Relaxed structures: P42/mbc PdSe(100) on F-43m AlP(111)A

2 cells of PdSe(100) on 12 of AlP(111)A, with [011] along [2-1-1]; the film is strained by −0.5% and −4.8% in the plane and +3.0% along its normal. The learned potential PET-MAD placed the film on the substrate, for up to three pairs of terminations. DFT then relaxed up to 6 Å on each side of the interface, with the rest of the substrate held and the rest of the film rigid, and the same atoms of each slab alone.

The interface (84 Al, 84 P, 96 Pd and 96 Se atoms), relaxed in r2SCAN+rVV10:
360
Lattice="11.59 6.6915 0 -11.59 6.6915 0 0 0 57.6" pbc="T T F"
P -3.826 2.259 6.676
P -0.041 2.257 6.675
P 3.901 2.259 6.676
P -1.933 5.533 6.674
P 5.793 5.533 6.674
P -3.905 8.949 6.675
P 3.822 8.949 6.675
P 0.037 8.951 6.676
P 1.93 12.225 6.674
Al -1.933 3.351 7.635
Al 5.794 3.351 7.635
Al 1.931 10.042 7.635
Al 0.399 0.234 7.667
Al 1.93 2.893 7.668
Al -8.126 6.926 7.668
Al -3.464 6.926 7.667
Al -0.399 6.926 7.668
Al 4.262 6.926 7.667
Al 7.328 6.926 7.668
Al -1.933 9.584 7.668
Al 5.794 9.584 7.668
P -1.932 3.35 10.013
P 5.795 3.35 10.013
P -5.795 3.374 9.986
P 1.931 3.374 9.986
P -7.706 6.683 9.987
P -3.883 6.683 9.985
P 0.021 6.683 9.987
P 3.843 6.683 9.985
P 7.748 6.683 9.987
P 11.57 6.683 9.985
P 1.932 10.041 10.013
P -1.932 10.065 9.986
Al -1.931 1.139 10.774
Al 1.932 1.119 10.78
Al -3.847 4.456 10.774
Al -0.017 4.455 10.774
Al 3.88 4.456 10.774
Al 7.71 4.455 10.774
Al -5.794 7.83 10.774
Al -1.932 7.811 10.78
Al 1.932 7.83 10.774
Al 5.795 7.811 10.78
Al 0.017 11.147 10.774
Al 3.846 11.146 10.774
P -1.932 1.115 13.147
P 1.932 1.115 13.147
P -7.727 4.461 13.147
P -3.863 4.461 13.147
P 0 4.461 13.147
P 3.863 4.461 13.147
P 7.727 4.461 13.147
P -5.795 7.807 13.147
P -1.932 7.807 13.147
P 1.932 7.807 13.147
P 5.795 7.807 13.147
P 0 11.152 13.147
Al -3.863 2.231 13.936
Al 0 2.231 13.936
Al 3.863 2.231 13.936
Al -9.658 5.576 13.936
Al -5.795 5.576 13.936
Al -1.932 5.576 13.936
Al 1.932 5.576 13.936
Al 5.795 5.576 13.936
Al 9.658 5.576 13.936
Al -3.863 8.922 13.936
Al 0 8.922 13.936
Al 3.863 8.922 13.936
P -3.863 2.231 16.301
P 0 2.231 16.301
P 3.863 2.231 16.301
P -9.658 5.576 16.301
P -5.795 5.576 16.301
P -1.932 5.576 16.301
P 1.932 5.576 16.301
P 5.795 5.576 16.301
P 9.658 5.576 16.301
P -3.863 8.922 16.301
P 0 8.922 16.301
P 3.863 8.922 16.301
Al 0 0 17.09
Al -5.795 3.346 17.09
Al -1.932 3.346 17.09
Al 1.932 3.346 17.09
Al 5.795 3.346 17.09
Al -7.727 6.692 17.09
Al -3.863 6.691 17.09
Al 0 6.691 17.09
Al 3.863 6.692 17.09
Al 7.727 6.691 17.09
Al -1.932 10.037 17.09
Al 1.932 10.037 17.09
P 0 0 19.456
P -5.795 3.346 19.456
P -1.932 3.346 19.456
P 1.932 3.346 19.456
P 5.795 3.346 19.456
P -7.727 6.692 19.456
P -3.863 6.691 19.456
P 0 6.691 19.456
P 3.863 6.692 19.456
P 7.727 6.691 19.456
P -1.932 10.037 19.456
P 1.932 10.037 19.456
Al -1.932 1.115 20.244
Al 1.932 1.115 20.244
Al -7.727 4.461 20.244
Al -3.863 4.461 20.244
Al 0 4.461 20.244
Al 3.863 4.461 20.244
Al 7.727 4.461 20.244
Al -5.795 7.807 20.244
Al -1.932 7.807 20.244
Al 1.932 7.807 20.244
Al 5.795 7.807 20.244
Al 0 11.152 20.244
P 3.885 4.418 22.634
P -3.881 4.464 22.621
P 0.008 4.453 22.56
P 7.729 4.471 22.596
P -9.646 7.769 22.646
P -5.843 7.804 22.646
P -1.968 7.789 22.581
P 1.932 7.813 22.616
P 9.634 7.81 22.587
P 0.055 11.155 22.587
P 5.758 7.812 22.666
P 3.864 11.121 22.652
Al -0.005 2.226 23.311
Al 1.939 5.56 23.308
Al -0.04 8.918 23.312
Al -1.89 12.255 23.308
Al -3.874 2.236 23.417
Al -5.817 5.572 23.446
Al -1.914 5.554 23.351
Al 5.802 5.567 23.431
Al -3.89 8.93 23.357
Al 3.823 2.21 23.53
Al 3.82 8.916 23.531
Al 1.966 12.239 23.5
P -0.023 2.295 25.634
P 1.927 5.605 25.642
P -0.157 8.948 25.635
P -1.808 12.252 25.627
P -1.84 5.538 25.693
P -3.874 8.93 25.7
P -3.828 2.233 25.795
P -5.795 5.567 25.827
P 5.861 5.561 25.809
P -9.595 5.548 25.927
P 3.871 2.253 26.014
P 3.816 8.981 26.009
Al 0.053 0.1 26.411
Al -3.77 6.681 26.355
Al 7.878 6.666 26.444
Al 0.033 6.776 26.444
Al 3.871 6.664 26.453
Al -5.731 3.336 26.634
Al -1.901 3.353 26.616
Al 1.804 3.447 26.571
Al -5.713 10.025 26.647
Al -2.018 10.085 26.602
Al 1.593 10.036 26.708
Al -7.664 6.662 26.855
Pd 2.824 1.888 28.195
Pd 2.762 8.504 28.213
P 3.253 5.908 28.675
P 8.561 6.255 28.655
P -3.433 6.548 28.651
Se 0.107 0.593 28.789
Se -0.823 3.757 28.83
Se 0.383 6.874 28.842
Se -0.131 10.265 28.794
Se -5.409 3.658 29.032
Pd 1.512 4.542 29.031
Se -4.982 10.274 29.003
Pd -2.538 10.627 28.963
Se 6.581 7.207 29.14
Se -5.553 7.27 29.084
Pd -2.098 1.618 29.158
Pd -3.107 4.34 29.165
Pd -6.996 5.417 29.467
Pd -1.933 7.982 29.486
Pd 1.175 12.056 29.716
Pd 5.181 5.373 29.882
Se 2.93 10.437 30.083
Se 3.472 3.517 30.222
Se -8.68 6.959 30.198
Se 3.691 7.339 30.352
Pd 0.306 2.328 30.72
Pd 0.437 8.729 30.678
Pd -5.532 8.798 31.032
Pd 6.21 8.825 31.082
Se 8.999 7.189 31.718
Se -2.591 10.667 31.67
Se -2.644 3.965 31.787
Se -2.639 7.154 31.775
Pd -4.473 5.532 32.144
Pd 7.179 5.54 32.141
Pd -0.847 12.269 32.27
Pd -0.91 5.562 32.417
Se 0.667 0.751 32.62
Se 0.682 3.759 32.641
Pd 3.136 3.888 32.619
Pd -8.504 7.209 32.621
Se 0.646 10.363 32.587
Pd 3.089 10.485 32.588
Pd 3.139 7.104 32.671
Se 0.71 7.336 32.679
Se -6.045 3.809 32.758
Se 5.616 3.809 32.777
Se -6.073 7.204 32.782
Se 5.619 7.225 32.836
Pd -2.819 2.203 33.43
Pd -2.825 8.92 33.4
Pd 0.135 2.23 34.499
Pd 0.135 8.922 34.499
Se 3.319 3.883 35.067
Se -8.277 7.264 35.056
Se 3.314 7.264 35.056
Se 3.319 10.575 35.067
Se -3.397 3.719 35.224
Se -3.413 7.389 35.223
Se 8.177 7.389 35.223
Se -3.397 10.411 35.224
Pd -5.837 3.859 35.259
Pd 5.753 3.859 35.259
Pd -5.848 7.248 35.253
Pd 5.742 7.248 35.253
Pd -1.868 5.565 35.544
Pd -1.868 12.257 35.544
Pd 1.745 5.572 35.678
Pd 1.745 12.263 35.678
Se -0.085 0.429 36.143
Se -0.084 4.021 36.145
Se -0.085 7.121 36.143
Se -0.084 10.713 36.145
Pd 2.792 2.213 36.74
Pd 2.792 8.905 36.74
Pd -3 2.211 37.126
Pd -3 8.902 37.126
Se -5.881 4.019 37.72
Se 5.709 4.019 37.72
Se -5.881 7.122 37.721
Se 5.71 7.122 37.721
Pd -4.055 5.572 38.189
Pd 7.535 5.572 38.189
Pd -7.661 5.566 38.323
Pd 3.929 5.566 38.323
Pd -0.053 0.554 38.615
Se 2.397 3.722 38.642
Pd -0.044 3.864 38.608
Pd -0.053 7.245 38.615
Se -9.208 7.39 38.643
Se 2.382 7.39 38.643
Se 2.396 10.413 38.642
Pd -0.044 10.555 38.608
Se -2.476 3.883 38.796
Se -2.48 7.26 38.807
Se 9.11 7.26 38.807
Se -2.476 10.574 38.796
Pd -5.665 8.922 39.368
Pd 5.925 8.922 39.368
Pd 2.936 2.213 40.497
Pd 2.936 8.905 40.497
Se -0.252 0.561 41.064
Se -0.246 3.872 41.054
Se -0.252 7.252 41.064
Se -0.246 10.564 41.054
Se -5.113 3.748 41.219
Se 6.477 3.748 41.219
Pd -2.676 3.897 41.248
Se -5.127 7.412 41.222
Se 6.463 7.412 41.222
Pd -2.676 10.588 41.248
Pd -2.686 7.274 41.254
Pd 8.904 7.274 41.254
Pd -6.658 5.569 41.541
Pd 4.932 5.569 41.541
Pd 1.32 5.566 41.68
Pd 1.32 12.257 41.68
Se 3.15 4.017 42.14
Se -8.438 7.117 42.143
Se 3.152 7.117 42.143
Se 3.15 10.708 42.14
Pd 0.269 2.231 42.741
Pd 0.269 8.922 42.741
Pd -5.526 8.921 43.12
Pd 6.064 8.921 43.12
Se -2.646 4.014 43.72
Se -2.644 7.117 43.715
Se 8.946 7.117 43.715
Se -2.646 10.705 43.72
Pd -4.472 5.564 44.183
Pd 7.118 5.564 44.183
Pd -0.866 5.571 44.321
Pd -0.866 12.262 44.321
Se 0.668 0.721 44.637
Se 0.681 3.748 44.641
Pd 3.119 3.891 44.611
Pd -8.481 7.276 44.605
Pd 3.109 7.276 44.605
Se 0.668 7.413 44.637
Se 0.681 10.439 44.641
Pd 3.119 10.582 44.611
Se -6.042 3.871 44.808
Se 5.548 3.871 44.808
Se -6.048 7.251 44.795
Se 5.542 7.251 44.795
Pd -2.857 2.211 45.365
Pd -2.858 8.903 45.365
Pd 0.107 2.232 46.435
Pd 0.107 8.923 46.435
Se 3.308 3.839 47.076
Se -8.289 7.318 47.07
Se 3.301 7.318 47.07
Se 3.308 10.53 47.076
Se -3.419 3.729 47.195
Se -3.428 7.394 47.193
Se 8.162 7.394 47.193
Se -3.419 10.42 47.195
Pd -5.864 3.838 47.273
Pd 5.726 3.838 47.273
Pd -5.873 7.291 47.264
Pd 5.717 7.291 47.264
Pd -1.896 5.566 47.436
Pd -1.896 12.257 47.436
Pd 1.792 5.578 47.69
Pd 1.792 12.269 47.69
Se -0.112 0.413 47.994
Se -0.103 4.043 48.004
Se -0.112 7.105 47.994
Se -0.103 10.734 48.004
Pd 2.642 2.229 48.827
Pd 2.642 8.92 48.827
Pd -2.695 2.215 48.992
Pd -2.695 8.906 48.992
Se -6.112 3.991 49.721
Se 5.478 3.991 49.721
Se -6.114 7.137 49.713
Se 5.476 7.137 49.713
Pd -8.097 5.568 50.138
Pd 3.493 5.568 50.138
Pd -4.306 5.567 50.188
Pd 7.284 5.567 50.188
Pd -0.392 0.75 50.356
Pd -0.391 3.697 50.362
Pd -0.392 7.441 50.356
Pd -0.391 10.389 50.362
Se 2.007 3.745 50.684
Se -9.581 7.391 50.676
Se 2.009 7.391 50.676
Pd -4.733 8.908 50.739
Pd 6.857 8.908 50.739
Se 2.007 10.436 50.684
Se -2.8 3.823 50.96
Se -2.801 7.304 50.966
Se 8.789 7.304 50.966
Se -2.8 10.514 50.96

The strained slab of P42/mbc PdSe(100) alone (96 Pd and 96 Se atoms), relaxed in r2SCAN+rVV10:
192
Lattice="11.59 6.6915 0 -11.59 6.6915 0 0 0 35.84" pbc="T T F"
Se 0.13 0.612 6.864
Se 0.128 3.834 6.863
Se 0.13 7.304 6.864
Se 0.128 10.526 6.863
Pd 2.028 2.223 7.092
Pd 2.028 8.915 7.092
Se -4.638 3.761 7.187
Se -4.635 7.365 7.182
Se 6.955 7.365 7.182
Se -4.638 10.453 7.187
Pd -2.249 3.69 7.584
Pd 1.652 5.568 7.63
Pd -2.247 7.444 7.583
Pd 9.343 7.444 7.583
Pd -2.249 10.381 7.584
Pd 1.652 12.259 7.63
Pd -6.163 5.565 7.761
Pd 5.427 5.565 7.761
Se 3.429 3.987 8.138
Se -8.161 7.149 8.132
Se 3.429 7.149 8.132
Se 3.429 10.678 8.138
Pd -0.052 2.225 8.84
Pd -0.052 8.917 8.84
Pd -5.261 8.906 9.022
Pd 6.329 8.906 9.022
Se -2.613 4.043 9.897
Se -2.622 7.078 9.891
Se 8.968 7.078 9.891
Se -2.613 10.735 9.897
Pd -4.518 5.556 10.155
Pd 7.072 5.556 10.155
Pd -0.808 5.568 10.334
Pd -0.808 12.26 10.334
Se 0.718 0.721 10.631
Se 0.725 3.733 10.63
Pd 3.171 3.833 10.585
Pd -8.425 7.303 10.577
Pd 3.165 7.303 10.577
Se 0.718 7.412 10.631
Se 0.725 10.424 10.63
Pd 3.171 10.524 10.585
Se -6.009 3.809 10.784
Se 5.581 3.809 10.784
Se -6.014 7.302 10.778
Se 5.575 7.302 10.778
Pd -2.756 2.211 11.423
Pd -2.756 8.903 11.423
Pd 0.159 2.232 12.489
Pd 0.159 8.924 12.489
Se -8.253 7.266 13.046
Se 3.337 7.266 13.046
Se 3.343 3.885 13.057
Se 3.343 10.577 13.057
Se -3.373 3.721 13.213
Pd -5.814 3.861 13.249
Pd 5.776 3.861 13.249
Pd -5.825 7.25 13.243
Pd 5.765 7.25 13.243
Se -3.389 7.39 13.212
Se 8.201 7.39 13.212
Se -3.374 10.413 13.213
Pd -1.844 5.567 13.534
Pd -1.844 12.259 13.534
Pd 1.769 5.573 13.668
Pd 1.769 12.265 13.668
Se -0.061 0.431 14.133
Se -0.06 4.023 14.135
Se -0.061 7.123 14.133
Se -0.06 10.715 14.135
Pd 2.816 2.215 14.73
Pd 2.816 8.907 14.73
Pd -2.976 2.213 15.115
Pd -2.976 8.904 15.115
Se -5.857 4.021 15.71
Se 5.733 4.021 15.71
Se -5.857 7.124 15.711
Se 5.733 7.123 15.711
Pd -4.031 5.574 16.178
Pd 7.559 5.574 16.178
Pd -7.638 5.568 16.313
Pd 3.953 5.568 16.313
Pd -0.029 0.556 16.605
Se 2.42 3.724 16.632
Pd -0.02 3.866 16.598
Pd -0.029 7.247 16.605
Se -9.184 7.392 16.633
Se 2.406 7.392 16.633
Se 2.42 10.415 16.632
Pd -0.02 10.557 16.598
Se -2.452 3.885 16.785
Se -2.457 7.262 16.796
Se 9.134 7.262 16.796
Se -2.452 10.576 16.785
Pd -5.641 8.924 17.358
Pd 5.949 8.924 17.358
Pd 2.96 2.215 18.487
Pd 2.96 8.906 18.487
Se -0.223 3.874 19.043
Se -0.222 10.566 19.043
Se -0.228 0.563 19.054
Se -0.228 7.254 19.054
Se -5.09 3.75 19.209
Pd -2.652 3.899 19.237
Pd -2.663 7.276 19.244
Pd 8.928 7.276 19.244
Se -5.103 7.414 19.212
Se 6.487 7.414 19.212
Se -5.09 10.441 19.209
Pd -2.652 10.59 19.237
Pd -6.635 5.571 19.53
Pd 4.955 5.571 19.53
Pd 1.344 5.567 19.67
Pd 1.344 12.259 19.67
Se 3.174 4.019 20.13
Se -8.414 7.119 20.133
Se 3.176 7.119 20.133
Se 3.174 10.71 20.13
Pd 0.292 2.232 20.73
Pd 0.292 8.924 20.73
Pd -5.502 8.922 21.11
Pd 6.088 8.922 21.11
Se -2.622 4.016 21.71
Se -2.621 7.119 21.704
Se 8.969 7.119 21.704
Se -2.622 10.707 21.71
Pd -4.448 5.566 22.173
Pd 7.142 5.566 22.173
Pd -0.842 5.572 22.311
Pd -0.842 12.264 22.311
Se 0.692 0.723 22.627
Se 0.705 3.75 22.63
Pd 3.142 3.893 22.601
Pd -8.457 7.277 22.595
Pd 3.133 7.277 22.595
Se 0.692 7.415 22.627
Se 0.705 10.441 22.63
Pd 3.142 10.584 22.601
Se -6.018 3.873 22.798
Se 5.572 3.873 22.798
Se -6.024 7.253 22.785
Se 5.566 7.253 22.785
Pd -2.834 2.213 23.354
Pd -2.834 8.905 23.354
Pd 0.131 2.234 24.425
Pd 0.131 8.925 24.425
Se 3.332 3.841 25.066
Se -8.265 7.32 25.059
Se 3.325 7.32 25.059
Se 3.332 10.532 25.066
Se -3.395 3.731 25.185
Se -3.405 7.396 25.183
Se 8.185 7.396 25.183
Se -3.395 10.422 25.185
Pd -5.84 3.84 25.263
Pd 5.75 3.84 25.263
Pd -5.849 7.293 25.254
Pd 5.741 7.293 25.254
Pd -1.872 5.568 25.426
Pd -1.872 12.259 25.426
Pd 1.816 5.579 25.68
Pd 1.816 12.271 25.68
Se -0.088 0.415 25.984
Se -0.079 4.045 25.993
Se -0.088 7.107 25.984
Se -0.079 10.736 25.993
Pd 2.665 2.231 26.817
Pd 2.665 8.922 26.817
Pd -2.671 2.217 26.982
Pd -2.671 8.908 26.982
Se -6.089 3.993 27.71
Se 5.502 3.993 27.71
Se -6.091 7.138 27.703
Se 5.499 7.138 27.703
Pd -8.074 5.57 28.128
Pd 3.516 5.57 28.128
Pd -4.283 5.569 28.177
Pd 7.307 5.569 28.177
Pd -0.368 0.752 28.346
Pd -0.368 7.443 28.346
Pd -0.367 3.699 28.352
Pd -0.367 10.391 28.352
Se 2.031 3.747 28.674
Se -9.558 7.393 28.666
Se 2.032 7.393 28.666
Pd -4.71 8.91 28.729
Pd 6.88 8.91 28.729
Se 2.031 10.438 28.674
Se -2.776 3.825 28.949
Se -2.776 10.516 28.949
Se -2.777 7.306 28.956
Se 8.813 7.306 28.956

The interface (84 Al, 84 P, 96 Pd and 96 Se atoms), relaxed in r2SCAN+rVV10:
360
Lattice="11.59 6.6915 0 -11.59 6.6915 0 0 0 60.48" pbc="T T F"
P -3.826 2.259 7.932
P -0.041 2.257 7.931
P 3.901 2.259 7.932
P -1.933 5.533 7.93
P 5.793 5.533 7.93
P -3.905 8.949 7.931
P 3.822 8.949 7.931
P 0.037 8.951 7.932
P 1.93 12.225 7.93
Al 0.399 0.234 8.924
Al 1.93 2.893 8.924
Al -1.933 3.351 8.891
Al 5.794 3.351 8.891
Al -8.126 6.926 8.924
Al -3.464 6.926 8.924
Al -0.399 6.926 8.924
Al 4.262 6.926 8.924
Al 7.328 6.926 8.924
Al -1.933 9.584 8.924
Al 5.794 9.584 8.924
Al 1.931 10.042 8.891
P -5.795 3.374 11.242
P 1.931 3.374 11.242
P -7.706 6.683 11.244
P -3.883 6.683 11.241
P 0.021 6.683 11.244
P 3.843 6.683 11.241
P 7.748 6.683 11.244
P 11.57 6.683 11.241
P -1.932 10.065 11.242
P -1.932 3.35 11.269
P 5.795 3.35 11.269
P 1.932 10.041 11.269
Al -1.931 1.139 12.03
Al 1.932 1.119 12.037
Al -3.847 4.456 12.03
Al -0.017 4.455 12.03
Al 3.88 4.456 12.03
Al 7.71 4.455 12.03
Al -5.794 7.83 12.03
Al -1.932 7.811 12.037
Al 1.932 7.83 12.03
Al 5.795 7.811 12.037
Al 0.017 11.147 12.03
Al 3.846 11.146 12.03
P -1.932 1.115 14.403
P 1.932 1.115 14.403
P -7.727 4.461 14.403
P -3.863 4.461 14.403
P 0 4.461 14.403
P 3.863 4.461 14.403
P 7.727 4.461 14.403
P -5.795 7.807 14.403
P -1.932 7.807 14.403
P 1.932 7.807 14.403
P 5.795 7.807 14.403
P 0 11.152 14.403
Al -3.863 2.231 15.192
Al 0 2.231 15.192
Al 3.863 2.231 15.192
Al -9.658 5.576 15.192
Al -5.795 5.576 15.192
Al -1.932 5.576 15.192
Al 1.932 5.576 15.192
Al 5.795 5.576 15.192
Al 9.658 5.576 15.192
Al -3.863 8.922 15.192
Al 0 8.922 15.192
Al 3.863 8.922 15.192
P -3.863 2.231 17.558
P 0 2.231 17.558
P 3.863 2.231 17.558
P -9.658 5.576 17.558
P -5.795 5.576 17.558
P -1.932 5.576 17.558
P 1.932 5.576 17.558
P 5.795 5.576 17.558
P 9.658 5.576 17.558
P -3.863 8.922 17.558
P 0 8.922 17.558
P 3.863 8.922 17.558
Al 0 0 18.346
Al -5.795 3.346 18.346
Al -1.932 3.346 18.346
Al 1.932 3.346 18.346
Al 5.795 3.346 18.346
Al -7.727 6.692 18.346
Al -3.863 6.691 18.346
Al 0 6.691 18.346
Al 3.863 6.692 18.346
Al 7.727 6.691 18.346
Al -1.932 10.037 18.346
Al 1.932 10.037 18.346
P 0 0 20.712
P -5.795 3.346 20.712
P -1.932 3.346 20.712
P 1.932 3.346 20.712
P 5.795 3.346 20.712
P -7.727 6.692 20.712
P -3.863 6.691 20.712
P 0 6.691 20.712
P 3.863 6.692 20.712
P 7.727 6.691 20.712
P -1.932 10.037 20.712
P 1.932 10.037 20.712
Al -1.932 1.115 21.5
Al 1.932 1.115 21.5
Al -7.727 4.461 21.5
Al -3.863 4.461 21.5
Al 0 4.461 21.5
Al 3.863 4.461 21.5
Al 7.727 4.461 21.5
Al -5.795 7.807 21.5
Al -1.932 7.807 21.5
Al 1.932 7.807 21.5
Al 5.795 7.807 21.5
Al 0 11.152 21.5
P -7.764 4.487 23.844
P -5.809 7.812 23.845
P 5.801 7.815 23.846
P 3.843 4.447 23.882
P -3.84 4.474 23.888
P -0.034 4.456 23.885
P -9.639 7.776 23.876
P -1.905 7.805 23.876
P 1.951 7.766 23.856
P 9.687 7.784 23.891
P -3.84 11.146 23.879
P 0.004 11.162 23.902
Al -3.843 2.219 24.601
Al 0.041 2.22 24.633
Al -5.815 5.576 24.588
Al 5.797 5.575 24.596
Al -3.865 8.89 24.617
Al 0.05 8.917 24.621
Al 3.86 8.954 24.582
Al 1.895 5.54 24.694
Al -1.925 5.608 24.75
Al -7.734 8.907 24.688
Al -1.925 12.259 24.744
Al 1.922 12.264 24.758
P -5.901 5.567 26.919
P 5.781 5.568 26.935
P 3.85 8.925 26.917
P 0.175 2.124 27.026
P -3.856 8.807 26.973
P 0.153 8.76 26.97
P 7.695 8.854 26.967
P 1.819 5.478 27.072
P -7.699 8.849 27.064
P -1.919 5.618 27.172
P -1.924 12.222 27.16
P 1.932 12.256 27.162
Al -1.859 3.313 27.523
Al 3.771 6.62 27.601
Al -1.863 9.897 27.599
Al -5.762 10.017 27.66
Al 5.776 10.043 27.651
Al -4.013 6.576 27.852
Al 7.681 6.609 27.917
Al 2.065 3.312 27.983
Al -7.731 6.674 28.046
Al 2.001 10.032 27.956
Al 0.014 13.301 28.099
Al 0.036 6.624 28.207
Pd -3.167 2.071 29.25
Pd -0.17 9.144 29.277
P -0.695 2.439 29.452
P 3.538 7.751 29.645
Se -5.826 7.305 29.902
Se -5.764 3.917 30.036
Se 5.861 3.863 29.998
Se 5.827 7.366 30.044
P -2.457 9.166 29.959
Pd 7.541 5.609 30.334
Pd -4.048 5.679 30.262
Se 2.392 3.757 30.434
Pd -7.557 5.561 30.381
Pd -0.015 0.462 30.52
Pd 4.124 5.519 30.456
Se -9.159 7.358 30.454
Se 2.338 10.481 30.579
Pd 0.044 6.862 30.744
Pd -0.012 4.098 30.778
Pd 0.093 11.188 30.971
Se -2.482 4.011 31.136
Se -2.321 7.154 31.053
Se 9.123 7.258 31.135
Se -2.27 10.949 31.262
Se 2.342 7.004 31.413
Pd -5.534 8.891 31.74
Pd 6.105 8.959 31.814
Pd 2.969 2.2 32.424
Pd 2.866 8.958 32.786
Se -0.154 0.659 33.273
Se -0.189 3.88 33.373
Se -0.171 7.266 33.417
Se -0.133 10.554 33.462
Se -5.026 3.814 33.617
Pd -2.594 4.065 33.586
Pd -2.584 7.161 33.556
Pd 9.019 7.174 33.575
Se -5.021 7.375 33.559
Se 6.574 7.361 33.585
Se -5.016 10.441 33.557
Pd -2.564 10.665 33.627
Pd 4.968 5.549 33.81
Pd -6.632 5.608 33.811
Pd 1.376 5.544 34.04
Pd 1.373 12.329 33.952
Se 3.203 3.926 34.321
Se -8.395 7.224 34.312
Se 3.189 10.764 34.445
Se 3.211 7.139 34.474
Pd 0.332 2.23 35.068
Pd 0.353 8.907 35.11
Pd -5.419 8.908 35.434
Pd 6.171 8.908 35.434
Se -2.539 4.002 36.034
Se -2.538 7.105 36.028
Se 9.052 7.105 36.028
Se -2.539 10.693 36.034
Pd -4.366 5.551 36.497
Pd 7.225 5.551 36.497
Pd -0.759 5.558 36.634
Pd -0.76 12.25 36.634
Pd 3.225 3.878 36.925
Pd -8.374 7.263 36.919
Pd 3.216 7.263 36.919
Pd 3.225 10.57 36.925
Se 0.775 0.709 36.951
Se 0.788 3.736 36.954
Se 0.775 7.401 36.951
Se 0.788 10.427 36.954
Se -5.936 3.859 37.121
Se 5.654 3.859 37.121
Se -5.941 7.239 37.109
Se 5.649 7.239 37.109
Pd -2.751 2.199 37.678
Pd -2.751 8.89 37.678
Pd 0.242 2.218 38.807
Pd 0.242 8.909 38.807
Se 3.425 3.871 39.375
Se -8.17 7.252 39.364
Se 3.42 7.252 39.364
Se 3.425 10.562 39.375
Se -3.291 3.707 39.532
Se -3.306 7.376 39.531
Se 8.284 7.376 39.531
Se -3.291 10.399 39.532
Pd -5.731 3.847 39.567
Pd 5.859 3.847 39.567
Pd -5.742 7.236 39.561
Pd 5.848 7.236 39.561
Pd -1.762 5.553 39.852
Pd -1.761 12.245 39.852
Pd 1.852 5.559 39.986
Pd 1.852 12.251 39.986
Se 0.022 0.417 40.451
Se 0.022 4.009 40.454
Se 0.022 7.108 40.451
Se 0.022 10.701 40.454
Pd 2.899 2.201 41.048
Pd 2.899 8.893 41.048
Pd -2.893 2.199 41.434
Pd -2.893 8.89 41.434
Se -5.774 4.007 42.028
Se 5.816 4.007 42.028
Se -5.774 7.109 42.03
Se 5.816 7.109 42.03
Pd -3.949 5.56 42.497
Pd 7.642 5.56 42.497
Pd -7.555 5.554 42.631
Pd 4.035 5.554 42.631
Pd 0.054 0.541 42.923
Pd 0.063 3.852 42.916
Pd 0.053 7.233 42.923
Pd 0.063 10.543 42.916
Se 2.503 3.71 42.951
Se -9.101 7.378 42.952
Se 2.489 7.378 42.952
Se 2.503 10.401 42.951
Se -2.369 3.871 43.104
Se -2.374 7.248 43.115
Se 9.216 7.248 43.115
Se -2.369 10.562 43.104
Pd -5.558 8.91 43.677
Pd 6.032 8.91 43.677
Pd 3.043 2.201 44.806
Pd 3.043 8.892 44.806
Se -0.146 0.548 45.372
Se -0.14 3.86 45.362
Se -0.146 7.24 45.372
Se -0.14 10.552 45.362
Se -5.007 3.736 45.527
Se -5.021 7.4 45.53
Se 6.569 7.4 45.53
Se -5.007 10.427 45.527
Pd -2.57 3.885 45.556
Pd -2.58 7.261 45.563
Pd 9.01 7.261 45.563
Pd -2.57 10.576 45.556
Pd -6.552 5.556 45.849
Pd 5.038 5.556 45.849
Pd 1.426 5.553 45.988
Pd 1.426 12.245 45.988
Se 3.256 4.004 46.449
Se 3.256 10.696 46.449
Se -8.331 7.105 46.451
Se 3.259 7.105 46.451
Pd 0.375 2.218 47.049
Pd 0.375 8.91 47.049
Pd -5.419 8.908 47.428
Pd 6.171 8.908 47.428
Se -2.561 4.004 48.018
Se -2.561 7.137 48.024
Se 9.029 7.137 48.024
Se -2.561 10.696 48.018
Pd -4.379 5.571 48.474
Pd 7.211 5.571 48.474
Pd -0.788 5.567 48.609
Pd -0.788 12.259 48.609
Se 0.766 0.682 48.921
Se 0.764 3.755 48.921
Pd 3.221 3.978 48.938
Pd -8.373 7.142 48.944
Pd 3.217 7.142 48.944
Se 0.766 7.374 48.921
Se 0.764 10.446 48.921
Pd 3.221 10.669 48.938
Se -5.95 3.886 49.05
Se 5.64 3.886 49.05
Se -5.957 7.249 49.059
Se 5.633 7.249 49.059
Pd -2.744 2.227 49.706
Pd -2.744 8.919 49.706
Pd 0.012 2.217 50.684
Pd 0.012 8.908 50.684
Se 3.531 3.96 51.404
Pd -5.563 4.151 51.434
Pd 6.027 4.151 51.434
Pd -5.571 6.989 51.442
Pd 6.019 6.989 51.442
Se -8.076 7.164 51.416
Se 3.514 7.164 51.416
Se 3.531 10.652 51.404
Se -3.195 3.794 51.547
Se -3.195 10.485 51.547
Pd -1.543 5.581 51.558
Se -3.201 7.359 51.55
Se 8.389 7.359 51.55
Pd -1.543 12.272 51.558
Pd 1.796 5.55 51.973
Pd 1.796 12.241 51.973
Pd 2.134 2.229 52.232
Pd 2.134 8.92 52.232
Se 0.087 0.557 52.564
Se 0.05 3.88 52.553
Se 0.087 7.249 52.564
Se 0.05 10.571 52.553
